Relaxed crystal structures

Li4CrNbW2O12 (P1), relaxed in r2SCAN+U:
{"group": "P1", "cell": {"a": 5.072, "b": 5.401, "c": 7.407, "alpha": 94.67, "beta": 90.03, "gamma": 90.26}, "sites": [["Li", "1a", 0, 0, 0], ["Li", "1a", 0.0079, 0.991, 0.4712], ["Li", "1a", 0.4985, 0.5321, 0.994], ["Li", "1a", 0.5052, 0.6504, 0.3998], ["Cr", "1a", 0.0044, 0.5917, 0.1905], ["Nb", "1a", 0.5049, 0.0666, 0.7119], ["W", "1a", -0.0037, 0.56, 0.6902], ["W", "1a", 0.5131, 0.1026, 0.2098], ["O", "1a", 0.1202, 0.6039, 0.9289], ["O", "1a", 0.1801, 0.2804, 0.6241], ["O", "1a", 0.2072, 0.9052, 0.2481], ["O", "1a", 0.3084, 0.7833, 0.623], ["O", "1a", 0.3218, 0.4011, 0.2428], ["O", "1a", 0.371, 0.0993, 0.9455], ["O", "1a", 0.6313, 0.0958, 0.4444], ["O", "1a", 0.6848, 0.4163, 0.7546], ["O", "1a", 0.6939, 0.7989, 0.1339], ["O", "1a", 0.8011, 0.2833, 0.1267], ["O", "1a", 0.8234, 0.9093, 0.7531], ["O", "1a", 0.8866, 0.6125, 0.4502]]}

CrNb2O6 (P42/mnm), relaxed in r2SCANh:
{"group": "P4_2/mnm", "cell": {"a": 4.692, "c": 9.037}, "sites": [["Cr", "2a", 0, 0, 0], ["Nb", "4e", 0, 0, 0.3389], ["O", "4f", 0.2936, 0.2936, 0], ["O", "8j", 0.3011, 0.3011, 0.3345]]}

CrNbWO6 (P42nm), relaxed in r2SCAN+U:
{"group": "P4_2nm", "cell": {"a": 4.721, "c": 8.833}, "sites": [["Cr", "2a", 0, 0, 0], ["Nb", "2a", 0, 0, 0.3512], ["W", "2a", 0, 0, 0.6566], ["O", "4c", 0.2834, 0.2834, -0.0003], ["O", "4c", 0.2985, 0.2985, 0.3306], ["O", "4c", 0.2902, 0.2902, 0.6645]]}

Cr2Nb3WO12 (I41md), relaxed in r2SCAN+U:
{"group": "I4_1md", "cell": {"a": 6.62, "c": 18.326}, "sites": [["Cr", "4a", 0, 0, 0.0017], ["Cr", "4a", 0, 0, 0.502], ["Nb", "4a", 0, 0, 0.1703], ["W", "4a", 0, 0, 0.335], ["Nb", "4a", 0, 0, 0.6716], ["Nb", "4a", 0, 0, 0.832], ["O", "8b", 0, 0.2942, 0.0021], ["O", "8b", 0, 0.3029, 0.1678], ["O", "8b", 0, 0.3027, 0.3359], ["O", "8b", 0, 0.2988, 0.4985], ["O", "8b", 0, 0.3011, 0.6697], ["O", "8b", 0, 0.3033, 0.8341]]}

Cr2Nb3O10 (P42/mnm), relaxed in r2SCAN+U:
{"group": "P4_2/mnm", "cell": {"a": 4.673, "c": 15.174}, "sites": [["Cr", "4e", 0, 0, 0.4024], ["Nb", "2a", 0, 0, 0], ["Nb", "4e", 0, 0, 0.1972], ["O", "4f", 0.3005, 0.3005, 0], ["O", "8j", 0.2976, 0.2976, 0.3969], ["O", "8j", 0.3036, 0.3036, 0.2002]]}

Cr3Nb2WO12 (I41md), relaxed in r2SCAN+U:
{"group": "I4_1md", "cell": {"a": 6.537, "c": 18.248}, "sites": [["Cr", "4a", 0, 0, 0], ["W", "4a", 0, 0, 0.1644], ["Cr", "4a", 0, 0, 0.3337], ["Nb", "4a", 0, 0, 0.4956], ["Cr", "4a", 0, 0, 0.6662], ["Nb", "4a", 0, 0, 0.8281], ["O", "8b", 0, 0.3028, 1.0016], ["O", "8b", 0, 0.2974, 0.1672], ["O", "8b", 0, 0.3069, 0.3332], ["O", "8b", 0, 0.3055, 0.5017], ["O", "8b", 0, 0.3012, 0.6693], ["O", "8b", 0, 0.3039, 0.8347]]}

Cr3W2O10 (P42nm), relaxed in r2SCAN+U:
{"group": "P4_2nm", "cell": {"a": 4.568, "c": 15.101}, "sites": [["Cr", "2a", 0, 0, 0], ["Cr", "2a", 0, 0, 0.1991], ["W", "2a", 0, 0, 0.3971], ["W", "2a", 0, 0, 0.6055], ["Cr", "2a", 0, 0, 0.8035], ["O", "4c", 0.3051, 0.3051, 0.9965], ["O", "4c", 0.3061, 0.3061, 0.2031], ["O", "4c", 0.2971, 0.2971, 0.4023], ["O", "4c", 0.2986, 0.2986, 0.5992], ["O", "4c", 0.3048, 0.3048, 0.8053]]}

Cr4Nb5O18 (P42nm), relaxed in r2SCAN+U:
{"group": "P4_2nm", "cell": {"a": 4.664, "c": 27.278}, "sites": [["Cr", "2a", 0, 0, 0], ["Nb", "2a", 0, 0, 0.1151], ["Cr", "2a", 0, 0, 0.2231], ["Cr", "2a", 0, 0, 0.3309], ["Nb", "2a", 0, 0, 0.4451], ["Nb", "2a", 0, 0, 0.5532], ["Cr", "2a", 0, 0, 0.6659], ["Nb", "2a", 0, 0, 0.7717], ["Nb", "2a", 0, 0, 0.8858], ["O", "4c", 0.2946, 0.2946, -0.0007], ["O", "4c", 0.3047, 0.3047, 0.1109], ["O", "4c", 0.3005, 0.3005, 0.2219], ["O", "4c", 0.3033, 0.3033, 0.3336], ["O", "4c", 0.3033, 0.3033, 0.4436], ["O", "4c", 0.3032, 0.3032, 0.5556], ["O", "4c", 0.3013, 0.3013, 0.6655], ["O", "4c", 0.3017, 0.3017, 0.7775], ["O", "4c", 0.3038, 0.3038, 0.8879]]}

Cr4NbW2O14 (P42nm), relaxed in r2SCAN+U:
{"group": "P4_2nm", "cell": {"a": 4.597, "c": 21.131}, "sites": [["W", "2a", 0, 0, 0], ["Cr", "2a", 0, 0, 0.1414], ["Nb", "2a", 0, 0, 0.2921], ["Cr", "2a", 0, 0, 0.4309], ["Cr", "2a", 0, 0, 0.5689], ["W", "2a", 0, 0, 0.7101], ["Cr", "2a", 0, 0, 0.8588], ["O", "4c", 0.2979, 0.2979, 0.9991], ["O", "4c", 0.3058, 0.3058, 0.1407], ["O", "4c", 0.3054, 0.3054, 0.2856], ["O", "4c", 0.3048, 0.3048, 0.432], ["O", "4c", 0.3061, 0.3061, 0.5675], ["O", "4c", 0.2994, 0.2994, 0.7146], ["O", "4c", 0.3011, 0.3011, 0.8574]]}

Cr5Nb2W2O18 (P42nm), relaxed in r2SCAN+U:
{"group": "P4_2nm", "cell": {"a": 4.597, "c": 27.273}, "sites": [["Cr", "2a", 0, 0, 0], ["Cr", "2a", 0, 0, 0.1115], ["Cr", "2a", 0, 0, 0.2206], ["Nb", "2a", 0, 0, 0.328], ["W", "2a", 0, 0, 0.4442], ["W", "2a", 0, 0, 0.5582], ["Nb", "2a", 0, 0, 0.6728], ["Cr", "2a", 0, 0, 0.7809], ["Cr", "2a", 0, 0, 0.8905], ["O", "4c", 0.3042, 0.3042, 0.9979], ["O", "4c", 0.3044, 0.3044, 0.1122], ["O", "4c", 0.3014, 0.3014, 0.224], ["O", "4c", 0.3018, 0.3018, 0.3366], ["O", "4c", 0.2965, 0.2965, 0.4456], ["O", "4c", 0.2954, 0.2954, 0.5541], ["O", "4c", 0.3041, 0.3041, 0.6662], ["O", "4c", 0.3, 0.3, 0.7791], ["O", "4c", 0.3045, 0.3045, 0.893]]}

Cr5Nb2W2O18 (P-421m), relaxed in r2SCAN+U:
{"group": "P-42_1m", "cell": {"a": 4.609, "c": 27.167}, "sites": [["Cr", "2c", 0, 0.5, 0.0277], ["Cr", "2c", 0, 0.5, 0.135], ["W", "2c", 0, 0.5, 0.2447], ["Cr", "2c", 0, 0.5, 0.3598], ["Nb", "2c", 0, 0.5, 0.4681], ["Cr", "2c", 0, 0.5, 0.5836], ["Nb", "2c", 0, 0.5, 0.6918], ["Cr", "2c", 0, 0.5, 0.8087], ["W", "2c", 0, 0.5, 0.9185], ["O", "4e", 0.3042, 0.8042, 0.0294], ["O", "4e", 0.3067, 0.8067, 0.1345], ["O", "4e", 0.299, 0.799, 0.2488], ["O", "4e", 0.3017, 0.8017, 0.3595], ["O", "4e", 0.3057, 0.8057, 0.4725], ["O", "4e", 0.301, 0.801, 0.5833], ["O", "4e", 0.3052, 0.8052, 0.6963], ["O", "4e", 0.3059, 0.8059, 0.8088], ["O", "4e", 0.2976, 0.7976, 0.9188]]}
